Relaxed point defects in SbAs7O20 (P1)

Each is one defect in a periodic cell, named by the atoms that it adds and removes. Nearby atoms may have rearranged, and its site needn't be the most stable one. Unless it was free, the lattice is the bulk crystal's, which may come from another functional.

One interstitial H atom (As21HO60Sb3, charge +1), loosely relaxed in r2SCAN+rVV10:
85
Lattice="4.7486 8.4845 0.0417 4.6544 0.0941 8.7865 9.3618 -8.4104 -0.1202" pbc="T T T"
O 9.153 -4.252 0.208
O 6.719 -2.687 0.235
O 9.161 4.195 0.239
O 11.441 -2.613 0.29
O 4.445 4.23 0.263
O 6.718 5.831 0.373
As 7.583 -1.251 0.863
As 2.887 -1.239 0.885
As 12.302 -1.165 0.852
O 3.763 0.22 1.591
O 8.431 0.221 1.607
O 13.163 0.298 1.588
As 8.802 -3.96 1.847
As 4.173 4.532 1.909
As 8.838 4.512 1.89
O 7.713 -5.21 2.148
O 13.114 -2.256 2.127
O 6.262 -0.995 2.142
O 10.993 -0.924 2.142
O 10.32 -6.501 2.178
O 8.355 -2.34 2.155
O 5.735 1.868 2.182
O 10.436 1.888 2.16
O 3.062 3.27 2.161
O 7.759 3.255 2.201
O 8.42 6.143 2.2
O 6.349 7.55 2.262
As 5.203 0.275 2.487
As 9.883 0.302 2.477
As 14.599 0.353 2.483
O 10.227 -4.011 2.782
O 5.591 4.415 2.812
O 10.285 4.433 2.769
As 11.231 -5.439 3.335
As 6.477 2.945 3.485
As 11.156 2.973 3.454
O 12.09 -6.835 4.015
O 7.426 1.564 4.122
O 12.169 1.597 4.089
O 4.902 0.068 4.162
O 9.625 0.107 4.156
O 14.34 0.165 4.17
O 11.97 -4.175 4.426
O 7.239 4.233 4.543
O 11.932 4.239 4.527
O 9.768 -5.65 4.627
O 5.063 2.761 4.595
O 9.775 2.781 4.585
As 4.18 1.357 5.239
As 8.852 1.388 5.22
As 13.48 1.33 5.269
H 9.991 -5.127 5.457
O 12.675 -0.087 6.002
O 8.038 -0.049 6.015
As 12.294 -4.389 6.091
O 8.047 8.435 6.059
As 7.557 4.032 6.2
As 12.173 4.031 6.196
O 12.809 -5.965 6.438
O 8.502 -3.191 6.425
O 13.246 -3.068 6.445
O 10.647 -1.642 6.447
O 6.012 -1.646 6.49
O 15.423 -1.592 6.469
O 5.516 1.151 6.494
O 10.217 1.189 6.474
O 14.855 1.183 6.498
O 8.141 2.47 6.535
O 12.817 2.482 6.538
O 8.574 5.342 6.481
As 15.975 -0.034 6.85
O 10.784 -4.36 6.88
As 6.581 -0.092 6.883
As 11.207 -0.101 6.876
O 6.183 4.077 7.177
O 10.827 4.082 7.184
Sb 9.863 -2.829 7.816
Sb 14.628 -2.774 7.844
Sb 9.91 5.692 7.895
O 8.847 -1.325 8.478
O 13.586 -1.286 8.504
O 16.122 0.171 8.546
O 6.713 0.1 8.584
O 11.405 0.089 8.563
O 8.899 7.2 8.559

One interstitial H atom (As21HO60Sb3, charge -1), loosely relaxed in r2SCAN+rVV10:
85
Lattice="4.7486 8.4845 0.0417 4.6544 0.0941 8.7865 9.3618 -8.4104 -0.1202" pbc="T T T"
O 9.121 -4.226 0.255
O 6.748 -2.658 0.31
O 11.405 -2.537 0.275
O 9.16 4.227 0.349
O 6.804 5.844 0.368
O 4.346 4.377 0.565
As 12.341 -1.09 0.728
As 7.62 -1.202 0.831
As 2.911 -1.204 0.859
O 13.207 0.463 1.312
O 3.797 0.265 1.523
O 8.471 0.299 1.504
As 8.804 -3.889 1.894
O 13.221 -1.955 1.998
As 8.851 4.567 1.988
O 10.402 -6.498 2.051
O 8.433 -2.233 2.138
O 6.311 -0.949 2.114
O 11.046 -0.778 2.064
O 5.829 1.858 2.134
O 7.693 -5.11 2.231
O 12.394 -5.086 2.189
O 10.418 1.997 2.163
O 8.428 6.205 2.248
O 6.368 7.612 2.182
As 14.566 0.401 2.327
As 4.14 4.697 2.349
As 5.23 0.306 2.431
As 9.901 0.39 2.419
O 7.962 3.195 2.388
O 5.847 4.324 2.58
O 10.224 -3.96 2.797
O 10.292 4.525 2.888
As 11.122 -5.472 3.393
As 6.497 2.951 3.479
As 11.126 3.025 3.529
H 13.31 -3.379 3.679
O 12.033 -6.881 4.041
O 14.212 0.112 3.979
O 4.887 0.049 4.084
O 9.586 0.098 4.077
O 12.048 1.598 4.097
O 7.373 1.536 4.163
O 9.637 -5.716 4.436
O 5.01 2.736 4.521
O 11.704 -4.244 4.643
O 9.716 2.763 4.628
O 7.163 4.205 4.664
O 11.863 4.25 4.669
As 13.519 1.372 5.118
As 4.143 1.311 5.179
As 8.826 1.321 5.21
O 8.003 -0.161 5.933
O 12.706 -0.103 5.886
O 8.052 8.325 5.948
As 12.202 -4.527 6.228
O 14.906 1.126 6.315
As 7.559 3.922 6.289
As 12.225 3.961 6.307
O 13.278 -3.247 6.442
O 15.406 -1.683 6.399
O 5.507 1.045 6.406
O 10.187 1.069 6.442
O 12.825 -6.088 6.464
O 8.592 -3.278 6.49
O 6.021 -1.805 6.541
O 10.735 -1.735 6.475
O 12.823 2.383 6.523
O 8.118 2.341 6.579
O 8.642 5.169 6.577
As 15.97 -0.111 6.719
As 6.547 -0.219 6.82
As 11.278 -0.156 6.806
O 10.9 -4.482 7.296
O 6.215 3.992 7.306
O 10.921 4.002 7.374
Sb 14.621 -2.814 7.839
Sb 9.913 -2.864 7.89
Sb 9.89 5.588 8.064
O 13.563 -1.291 8.41
O 16.1 0.18 8.403
O 8.886 7.221 8.382
O 8.919 -1.325 8.502
O 6.756 0.088 8.498
O 11.436 0.096 8.495
